Relaxed structures from a DFT study of B on Ga's site at the threading mixed (a+c) dislocation in GaN (P63mc)

They can include metastable forms and reference structures, such as a clean host or a free molecule. Learned potentials proposed many of the starting structures, and made any amorphous part.

The defect in the perfect supercell (BGa335N336, charge +2), relaxed in r2SCAN:
672
Lattice="17.5099 -19.2996 0 20.6935 19.2996 0 0 0 10.3674" pbc="T T T"
N 17.51 -17.461 1.669
N 15.918 -14.715 1.94
N 19.102 -14.715 1.94
N 22.28 -14.708 1.948
N 14.334 -11.958 1.946
N 17.51 -11.957 1.948
N 20.685 -11.958 1.946
N 23.873 -11.951 1.947
N 11.147 -11.95 1.947
N 9.553 -9.19 1.948
N 12.739 -9.196 1.947
N 15.92 -9.197 1.947
N 19.1 -9.197 1.947
N 22.281 -9.197 1.947
N 25.467 -9.192 1.948
N 7.959 -6.431 1.948
N 11.144 -6.435 1.948
N 14.327 -6.437 1.948
N 17.509 -6.437 1.948
N 20.692 -6.437 1.948
N 23.875 -6.436 1.948
N 27.061 -6.433 1.948
N 30.246 -6.43 1.948
N 6.364 -3.671 1.948
N 9.549 -3.676 1.948
N 12.733 -3.678 1.948
N 15.917 -3.678 1.948
N 19.101 -3.679 1.948
N 22.285 -3.678 1.948
N 25.47 -3.677 1.948
N 28.656 -3.674 1.948
N 31.841 -3.671 1.948
N 1.583 -0.913 1.941
N 4.768 -0.914 1.949
N 7.953 -0.918 1.948
N 11.139 -0.919 1.948
N 14.324 -0.92 1.948
N 17.509 -0.92 1.948
N 20.694 -0.92 1.948
N 23.879 -0.92 1.948
N 27.065 -0.919 1.948
N 30.251 -0.917 1.948
N 33.436 -0.913 1.949
N 36.621 -0.913 1.941
N 3.175 1.844 1.941
N 6.354 1.836 1.946
N 9.543 1.837 1.947
N 12.73 1.837 1.948
N 15.916 1.838 1.948
N 19.102 1.838 1.948
N 22.288 1.838 1.948
N 25.474 1.838 1.948
N 28.661 1.838 1.948
N 31.85 1.837 1.946
N 35.029 1.844 1.941
N 7.954 4.593 1.947
N 11.139 4.595 1.948
N 14.324 4.596 1.948
N 17.509 4.596 1.948
N 20.695 4.596 1.948
N 23.88 4.596 1.948
N 27.065 4.595 1.948
N 30.25 4.594 1.948
N 33.434 4.593 1.948
N 9.548 7.351 1.948
N 12.733 7.354 1.948
N 15.918 7.355 1.948
N 19.102 7.355 1.948
N 22.287 7.355 1.948
N 25.471 7.354 1.948
N 28.655 7.353 1.948
N 11.142 10.111 1.948
N 14.327 10.114 1.948
N 17.511 10.114 1.947
N 20.694 10.114 1.947
N 23.878 10.114 1.948
N 27.061 10.113 1.948
N 15.921 12.875 1.947
N 19.103 12.873 1.947
N 22.286 12.873 1.947
N 25.467 12.874 1.947
N 17.515 15.637 1.946
N 20.694 15.631 1.948
N 23.873 15.637 1.946
Ga 17.51 -15.663 2.511
Ga 1.557 0.94 2.511
Ga 36.647 0.94 2.511
Ga 14.33 -15.624 2.591
Ga 20.69 -15.625 2.591
Ga 12.739 -12.869 2.586
Ga 15.923 -12.881 2.586
Ga 19.096 -12.882 2.586
Ga 22.281 -12.869 2.586
Ga 11.144 -10.111 2.586
Ga 14.33 -10.118 2.585
Ga 17.509 -10.118 2.586
Ga 20.689 -10.119 2.585
Ga 23.875 -10.112 2.586
Ga 27.06 -10.109 2.586
Ga 9.55 -7.351 2.586
Ga 12.735 -7.356 2.586
Ga 15.918 -7.357 2.586
Ga 19.101 -7.358 2.586
Ga 22.283 -7.357 2.586
Ga 25.469 -7.353 2.586
Ga 28.654 -7.35 2.586
Ga 4.769 -4.586 2.585
Ga 7.955 -4.592 2.586
Ga 11.141 -4.596 2.586
Ga 14.325 -4.597 2.586
Ga 17.509 -4.598 2.586
Ga 20.693 -4.598 2.586
Ga 23.877 -4.597 2.586
Ga 27.063 -4.594 2.586
Ga 30.249 -4.59 2.586
Ga 3.173 -1.824 2.586
Ga 6.359 -1.833 2.587
Ga 9.546 -1.836 2.586
Ga 12.731 -1.838 2.587
Ga 15.916 -1.839 2.587
Ga 19.102 -1.839 2.587
Ga 22.286 -1.839 2.587
Ga 25.472 -1.838 2.587
Ga 28.658 -1.835 2.587
Ga 31.844 -1.832 2.587
Ga 35.031 -1.824 2.586
Ga 4.759 0.923 2.586
Ga 7.948 0.921 2.585
Ga 11.136 0.92 2.586
Ga 14.323 0.919 2.587
Ga 17.509 0.919 2.587
Ga 20.695 0.919 2.587
Ga 23.881 0.92 2.587
Ga 27.067 0.92 2.586
Ga 30.255 0.922 2.586
Ga 33.445 0.924 2.586
Ga 6.362 3.675 2.586
Ga 9.546 3.676 2.586
Ga 12.732 3.677 2.587
Ga 15.917 3.677 2.587
Ga 19.102 3.677 2.587
Ga 22.287 3.677 2.587
Ga 25.472 3.677 2.587
Ga 28.657 3.677 2.587
Ga 31.842 3.676 2.586
Ga 7.956 6.432 2.586
Ga 11.141 6.434 2.586
Ga 14.325 6.435 2.586
Ga 17.51 6.435 2.586
Ga 20.694 6.436 2.586
Ga 23.879 6.435 2.587
Ga 27.063 6.435 2.586
Ga 30.247 6.433 2.586
Ga 12.735 9.194 2.586
Ga 15.919 9.194 2.586
Ga 19.102 9.194 2.586
Ga 22.286 9.194 2.586
Ga 25.469 9.194 2.586
Ga 28.653 9.193 2.586
Ga 14.33 11.954 2.586
Ga 17.512 11.953 2.586
Ga 20.694 11.953 2.586
Ga 23.876 11.953 2.586
Ga 27.058 11.953 2.586
Ga 15.925 14.715 2.585
Ga 19.103 14.712 2.586
Ga 22.285 14.712 2.586
Ga 20.694 17.467 2.591
N 14.333 -15.627 4.544
N 17.51 -15.644 4.48
N 20.688 -15.627 4.544
N 12.738 -12.87 4.539
N 15.922 -12.881 4.541
N 19.098 -12.881 4.541
N 22.282 -12.87 4.539
N 11.144 -10.111 4.539
N 14.329 -10.119 4.539
N 17.51 -10.118 4.539
N 20.691 -10.119 4.539
N 23.876 -10.112 4.539
N 27.061 -10.11 4.539
N 9.55 -7.352 4.54
N 12.735 -7.357 4.539
N 15.918 -7.358 4.539
N 19.101 -7.358 4.539
N 22.284 -7.358 4.539
N 25.469 -7.354 4.54
N 28.655 -7.351 4.54
N 4.769 -4.588 4.539
N 7.955 -4.593 4.54
N 11.141 -4.597 4.54
N 14.325 -4.598 4.54
N 17.509 -4.599 4.54
N 20.694 -4.599 4.54
N 23.878 -4.598 4.54
N 27.064 -4.595 4.54
N 30.249 -4.592 4.54
N 3.173 -1.827 4.541
N 6.361 -1.834 4.539
N 9.546 -1.837 4.54
N 12.731 -1.839 4.54
N 15.917 -1.84 4.54
N 19.102 -1.84 4.54
N 22.287 -1.84 4.54
N 25.472 -1.838 4.54
N 28.658 -1.836 4.54
N 31.844 -1.834 4.539
N 35.031 -1.827 4.541
N 1.574 0.929 4.481
N 4.761 0.923 4.541
N 7.949 0.92 4.54
N 11.137 0.919 4.54
N 14.323 0.918 4.54
N 17.509 0.918 4.54
N 20.695 0.918 4.54
N 23.88 0.919 4.54
N 27.067 0.92 4.54
N 30.255 0.921 4.54
N 33.443 0.923 4.541
N 36.63 0.93 4.481
N 6.363 3.674 4.539
N 9.547 3.675 4.54
N 12.732 3.676 4.54
N 15.917 3.676 4.54
N 19.102 3.676 4.54
N 22.287 3.676 4.54
N 25.472 3.676 4.54
N 28.657 3.676 4.54
N 31.841 3.675 4.539
N 7.957 6.432 4.539
N 11.142 6.433 4.54
N 14.326 6.434 4.54
N 17.51 6.434 4.54
N 20.694 6.434 4.54
N 23.879 6.434 4.54
N 27.063 6.434 4.54
N 30.247 6.433 4.539
N 12.736 9.192 4.54
N 15.919 9.193 4.539
N 19.103 9.193 4.539
N 22.286 9.193 4.539
N 25.469 9.192 4.54
N 28.653 9.191 4.54
N 14.33 11.952 4.539
N 17.512 11.951 4.539
N 20.694 11.951 4.539
N 23.877 11.951 4.539
N 27.058 11.951 4.539
N 15.925 14.712 4.539
N 19.104 14.71 4.539
N 22.285 14.71 4.539
N 20.694 17.469 4.544
Ga 17.51 -17.462 5.153
Ga 15.937 -14.724 5.173
Ga 19.084 -14.724 5.173
Ga 22.28 -14.709 5.178
Ga 11.146 -11.951 5.178
Ga 14.333 -11.958 5.179
Ga 17.51 -11.957 5.178
Ga 20.687 -11.959 5.179
Ga 23.874 -11.952 5.178
Ga 9.552 -9.192 5.178
Ga 12.738 -9.197 5.178
Ga 15.919 -9.198 5.178
Ga 19.1 -9.198 5.178
Ga 22.282 -9.198 5.178
Ga 25.468 -9.193 5.178
Ga 7.958 -6.432 5.178
Ga 11.143 -6.436 5.178
Ga 14.327 -6.438 5.178
Ga 17.51 -6.439 5.178
Ga 20.693 -6.438 5.178
Ga 23.876 -6.437 5.178
Ga 27.062 -6.434 5.178
Ga 30.247 -6.431 5.178
Ga 6.363 -3.673 5.178
Ga 9.549 -3.677 5.178
Ga 12.733 -3.679 5.178
Ga 15.917 -3.679 5.178
Ga 19.101 -3.68 5.178
Ga 22.286 -3.679 5.178
Ga 25.47 -3.678 5.178
Ga 28.656 -3.675 5.178
Ga 31.841 -3.672 5.178
Ga 1.586 -0.895 5.173
Ga 4.769 -0.916 5.178
Ga 7.954 -0.918 5.179
Ga 11.139 -0.92 5.178
Ga 14.324 -0.921 5.179
Ga 17.509 -0.921 5.179
Ga 20.694 -0.921 5.179
Ga 23.879 -0.921 5.179
Ga 27.065 -0.92 5.179
Ga 30.251 -0.918 5.179
Ga 33.436 -0.915 5.178
Ga 36.619 -0.894 5.173
Ga 3.159 1.831 5.173
Ga 6.355 1.837 5.18
Ga 9.544 1.836 5.179
Ga 12.73 1.837 5.179
Ga 15.916 1.837 5.179
Ga 19.102 1.837 5.179
Ga 22.288 1.837 5.179
Ga 25.474 1.837 5.179
Ga 28.661 1.837 5.179
Ga 31.849 1.838 5.18
Ga 35.045 1.831 5.173
Ga 7.954 4.593 5.178
Ga 11.14 4.594 5.178
Ga 14.325 4.595 5.178
Ga 17.51 4.595 5.178
Ga 20.695 4.595 5.178
Ga 23.879 4.595 5.179
Ga 27.064 4.594 5.178
Ga 30.249 4.593 5.178
Ga 33.434 4.592 5.178
Ga 9.549 7.351 5.178
Ga 12.734 7.353 5.178
Ga 15.918 7.353 5.178
Ga 19.102 7.353 5.178
Ga 22.287 7.353 5.178
Ga 25.471 7.353 5.178
Ga 28.655 7.352 5.178
Ga 11.143 10.109 5.178
Ga 14.328 10.112 5.178
Ga 17.511 10.112 5.178
Ga 20.694 10.112 5.178
Ga 23.878 10.112 5.178
Ga 27.061 10.112 5.178
Ga 15.922 12.873 5.178
Ga 19.103 12.871 5.178
Ga 22.285 12.871 5.178
Ga 25.467 12.872 5.178
Ga 17.516 15.634 5.179
Ga 20.694 15.63 5.178
Ga 23.872 15.634 5.179
N 17.51 -17.461 7.085
N 15.944 -14.728 7.139
N 19.077 -14.728 7.139
N 22.277 -14.709 7.129
N 11.148 -11.951 7.131
N 14.336 -11.961 7.134
N 17.51 -11.956 7.13
N 20.683 -11.961 7.133
N 23.872 -11.952 7.131
N 9.553 -9.191 7.132
N 12.74 -9.197 7.132
N 15.92 -9.197 7.131
N 19.1 -9.197 7.131
N 22.28 -9.198 7.132
N 25.466 -9.192 7.131
N 7.958 -6.431 7.132
N 11.144 -6.436 7.132
N 14.327 -6.437 7.132
N 17.509 -6.438 7.132
N 20.692 -6.437 7.131
N 23.875 -6.437 7.132
N 27.061 -6.433 7.132
N 30.246 -6.43 7.132
N 6.363 -3.671 7.132
N 9.549 -3.676 7.132
N 12.733 -3.678 7.132
N 15.917 -3.678 7.132
N 19.101 -3.679 7.132
N 22.285 -3.678 7.132
N 25.47 -3.677 7.132
N 28.656 -3.674 7.132
N 31.841 -3.67 7.132
N 1.584 -0.885 7.139
N 4.769 -0.914 7.131
N 7.953 -0.918 7.132
N 11.139 -0.919 7.132
N 14.324 -0.92 7.132
N 17.509 -0.92 7.132
N 20.694 -0.92 7.132
N 23.879 -0.92 7.132
N 27.065 -0.919 7.132
N 30.251 -0.917 7.132
N 33.436 -0.914 7.131
N 36.62 -0.884 7.139
N 3.151 1.828 7.139
N 6.35 1.836 7.134
N 9.541 1.837 7.132
N 12.729 1.837 7.132
N 15.916 1.838 7.132
N 19.102 1.838 7.132
N 22.288 1.838 7.132
N 25.474 1.838 7.132
N 28.663 1.837 7.133
N 31.854 1.837 7.134
N 35.053 1.829 7.139
N 7.952 4.593 7.131
N 11.139 4.595 7.132
N 14.324 4.595 7.132
N 17.509 4.596 7.132
N 20.695 4.596 7.132
N 23.88 4.596 7.132
N 27.065 4.595 7.132
N 30.251 4.594 7.132
N 33.436 4.591 7.129
N 9.548 7.351 7.132
N 12.733 7.354 7.132
N 15.918 7.355 7.132
N 19.102 7.355 7.132
N 22.287 7.355 7.132
N 25.471 7.354 7.132
N 28.656 7.353 7.132
N 11.142 10.11 7.132
N 14.327 10.114 7.132
N 17.511 10.114 7.131
N 20.694 10.114 7.131
N 23.878 10.114 7.131
N 27.061 10.114 7.132
N 15.922 12.876 7.132
N 19.103 12.874 7.131
N 22.285 12.874 7.131
N 25.467 12.876 7.132
N 17.517 15.64 7.134
N 20.694 15.634 7.129
N 23.871 15.64 7.134
Ga 17.51 -15.681 7.819
Ga 14.335 -15.627 7.763
Ga 20.685 -15.627 7.763
Ga 12.74 -12.871 7.771
Ga 15.927 -12.888 7.77
Ga 19.092 -12.888 7.77
Ga 22.28 -12.872 7.77
Ga 11.145 -10.112 7.77
Ga 14.331 -10.121 7.771
Ga 17.509 -10.119 7.77
Ga 20.688 -10.121 7.771
Ga 23.874 -10.113 7.77
Ga 27.06 -10.109 7.77
Ga 9.55 -7.351 7.77
Ga 12.736 -7.357 7.77
Ga 15.918 -7.358 7.77
Ga 19.101 -7.358 7.77
Ga 22.283 -7.358 7.77
Ga 25.469 -7.353 7.77
Ga 28.654 -7.35 7.77
Ga 4.768 -4.583 7.771
Ga 7.955 -4.591 7.77
Ga 11.141 -4.596 7.77
Ga 14.325 -4.598 7.77
Ga 17.509 -4.598 7.77
Ga 20.693 -4.598 7.77
Ga 23.877 -4.597 7.77
Ga 27.063 -4.594 7.77
Ga 30.25 -4.59 7.77
Ga 3.169 -1.817 7.77
Ga 6.358 -1.832 7.771
Ga 9.545 -1.836 7.77
Ga 12.731 -1.838 7.77
Ga 15.916 -1.839 7.77
Ga 19.101 -1.839 7.77
Ga 22.287 -1.839 7.771
Ga 25.472 -1.838 7.771
Ga 28.659 -1.835 7.771
Ga 31.846 -1.831 7.771
Ga 35.035 -1.817 7.77
Ga 1.541 0.949 7.819
Ga 4.751 0.923 7.77
Ga 7.946 0.921 7.771
Ga 11.135 0.92 7.771
Ga 14.323 0.919 7.771
Ga 17.509 0.919 7.771
Ga 20.695 0.919 7.771
Ga 23.881 0.92 7.771
Ga 27.068 0.92 7.771
Ga 30.258 0.922 7.771
Ga 33.452 0.923 7.771
Ga 36.662 0.95 7.819
Ga 6.359 3.675 7.771
Ga 9.546 3.676 7.77
Ga 12.731 3.677 7.77
Ga 15.917 3.677 7.771
Ga 19.102 3.677 7.771
Ga 22.287 3.677 7.771
Ga 25.472 3.677 7.771
Ga 28.658 3.677 7.771
Ga 31.844 3.676 7.771
Ga 7.955 6.432 7.77
Ga 11.141 6.434 7.77
Ga 14.325 6.435 7.77
Ga 17.51 6.436 7.77
Ga 20.694 6.436 7.77
Ga 23.879 6.435 7.77
Ga 27.063 6.435 7.77
Ga 30.248 6.433 7.771
Ga 12.735 9.194 7.77
Ga 15.919 9.194 7.77
Ga 19.102 9.194 7.77
Ga 22.286 9.194 7.77
Ga 25.469 9.194 7.77
Ga 28.653 9.193 7.77
Ga 14.33 11.954 7.77
Ga 17.512 11.954 7.77
Ga 20.694 11.954 7.77
Ga 23.876 11.954 7.77
Ga 27.058 11.953 7.77
Ga 15.926 14.717 7.771
Ga 19.105 14.714 7.77
Ga 22.283 14.714 7.77
Ga 20.694 17.473 7.763
N 14.331 -15.626 9.713
N 20.689 -15.626 9.713
N 12.741 -12.874 9.723
N 15.94 -12.928 9.724
N 19.08 -12.928 9.724
N 22.279 -12.875 9.723
N 11.145 -10.113 9.723
N 14.335 -10.134 9.724
N 17.51 -10.132 9.724
N 20.684 -10.134 9.724
N 23.874 -10.114 9.723
N 27.06 -10.11 9.723
N 9.549 -7.352 9.723
N 12.736 -7.362 9.724
N 15.918 -7.363 9.723
N 19.1 -7.363 9.723
N 22.282 -7.363 9.724
N 25.469 -7.354 9.723
N 28.656 -7.35 9.723
N 4.76 -4.575 9.724
N 7.951 -4.59 9.724
N 11.14 -4.597 9.724
N 14.325 -4.6 9.724
N 17.509 -4.601 9.723
N 20.693 -4.601 9.723
N 23.878 -4.599 9.724
N 27.065 -4.594 9.724
N 30.253 -4.589 9.723
N 3.142 -1.788 9.725
N 6.348 -1.827 9.724
N 9.541 -1.836 9.724
N 12.73 -1.839 9.724
N 15.916 -1.841 9.724
N 19.102 -1.841 9.724
N 22.287 -1.84 9.724
N 25.474 -1.838 9.724
N 28.663 -1.834 9.724
N 31.856 -1.827 9.724
N 35.062 -1.788 9.725
N 4.711 0.93 9.725
N 7.933 0.922 9.725
N 11.131 0.919 9.724
N 14.322 0.918 9.724
N 17.509 0.918 9.724
N 20.695 0.918 9.724
N 23.882 0.919 9.724
N 27.073 0.92 9.724
N 30.271 0.923 9.725
N 33.493 0.931 9.725
N 6.357 3.674 9.723
N 9.545 3.675 9.723
N 12.731 3.676 9.723
N 15.917 3.676 9.724
N 19.102 3.676 9.724
N 22.287 3.676 9.724
N 25.473 3.676 9.724
N 28.659 3.676 9.723
N 31.846 3.675 9.723
N 7.954 6.43 9.723
N 11.141 6.433 9.723
N 14.326 6.434 9.723
N 17.51 6.434 9.723
N 20.695 6.435 9.723
N 23.879 6.434 9.723
N 27.064 6.433 9.723
N 30.249 6.432 9.723
N 12.736 9.194 9.723
N 15.919 9.194 9.723
N 19.103 9.194 9.723
N 22.286 9.194 9.723
N 25.469 9.193 9.723
N 28.653 9.192 9.723
N 14.333 11.956 9.723
N 17.513 11.954 9.723
N 20.694 11.954 9.723
N 23.876 11.954 9.723
N 27.055 11.955 9.724
N 15.935 14.725 9.724
N 19.106 14.715 9.723
N 22.282 14.715 9.723
N 20.694 17.467 9.713
N 17.51 -15.894 9.806
N 1.357 1.055 9.806
N 36.846 1.055 9.806
B 17.51 -17.463 10.358
Ga 15.948 -14.785 10.362
Ga 19.072 -14.785 10.362
Ga 22.274 -14.712 10.362
Ga 11.15 -11.952 10.362
Ga 14.345 -11.98 10.36
Ga 17.51 -11.975 10.363
Ga 20.674 -11.98 10.36
Ga 23.87 -11.953 10.362
Ga 9.553 -9.192 10.362
Ga 12.742 -9.204 10.361
Ga 15.921 -9.204 10.362
Ga 19.098 -9.205 10.362
Ga 22.277 -9.205 10.361
Ga 25.466 -9.194 10.362
Ga 7.957 -6.43 10.362
Ga 11.144 -6.438 10.362
Ga 14.327 -6.44 10.362
Ga 17.509 -6.441 10.362
Ga 20.692 -6.441 10.362
Ga 23.875 -6.44 10.362
Ga 27.062 -6.434 10.362
Ga 30.248 -6.429 10.362
Ga 6.359 -3.668 10.362
Ga 9.547 -3.676 10.362
Ga 12.733 -3.679 10.362
Ga 15.917 -3.68 10.362
Ga 19.101 -3.681 10.362
Ga 22.286 -3.68 10.362
Ga 25.471 -3.678 10.362
Ga 28.658 -3.674 10.362
Ga 31.846 -3.667 10.362
Ga 1.538 -0.854 10.362
Ga 4.753 -0.907 10.364
Ga 7.947 -0.917 10.362
Ga 11.136 -0.92 10.362
Ga 14.323 -0.921 10.362
Ga 17.509 -0.922 10.362
Ga 20.694 -0.922 10.362
Ga 23.88 -0.921 10.362
Ga 27.068 -0.92 10.362
Ga 30.258 -0.916 10.362
Ga 33.452 -0.906 10.364
Ga 36.666 -0.854 10.363
Ga 6.33 1.836 10.361
Ga 9.535 1.836 10.362
Ga 12.727 1.836 10.362
Ga 15.915 1.836 10.362
Ga 19.102 1.837 10.362
Ga 22.288 1.837 10.362
Ga 25.477 1.837 10.362
Ga 28.669 1.837 10.362
Ga 31.874 1.837 10.361
Ga 3.099 1.852 10.363
Ga 35.105 1.853 10.363
Ga 7.951 4.591 10.362
Ga 11.138 4.593 10.362
Ga 14.324 4.594 10.362
Ga 17.509 4.595 10.362
Ga 20.695 4.595 10.362
Ga 23.88 4.595 10.362
Ga 27.066 4.594 10.362
Ga 30.253 4.592 10.362
Ga 33.44 4.589 10.363
Ga 9.547 7.35 10.362
Ga 12.734 7.353 10.362
Ga 15.918 7.354 10.362
Ga 19.102 7.354 10.362
Ga 22.287 7.354 10.362
Ga 25.471 7.353 10.362
Ga 28.656 7.352 10.362
Ga 11.143 10.11 10.362
Ga 14.329 10.115 10.362
Ga 17.511 10.114 10.362
Ga 20.695 10.114 10.361
Ga 23.878 10.114 10.362
Ga 27.06 10.114 10.362
Ga 15.926 12.88 10.361
Ga 19.103 12.875 10.361
Ga 22.286 12.875 10.361
Ga 25.463 12.88 10.361
Ga 20.694 15.636 10.362
Ga 17.529 15.656 10.36
Ga 23.86 15.656 10.36
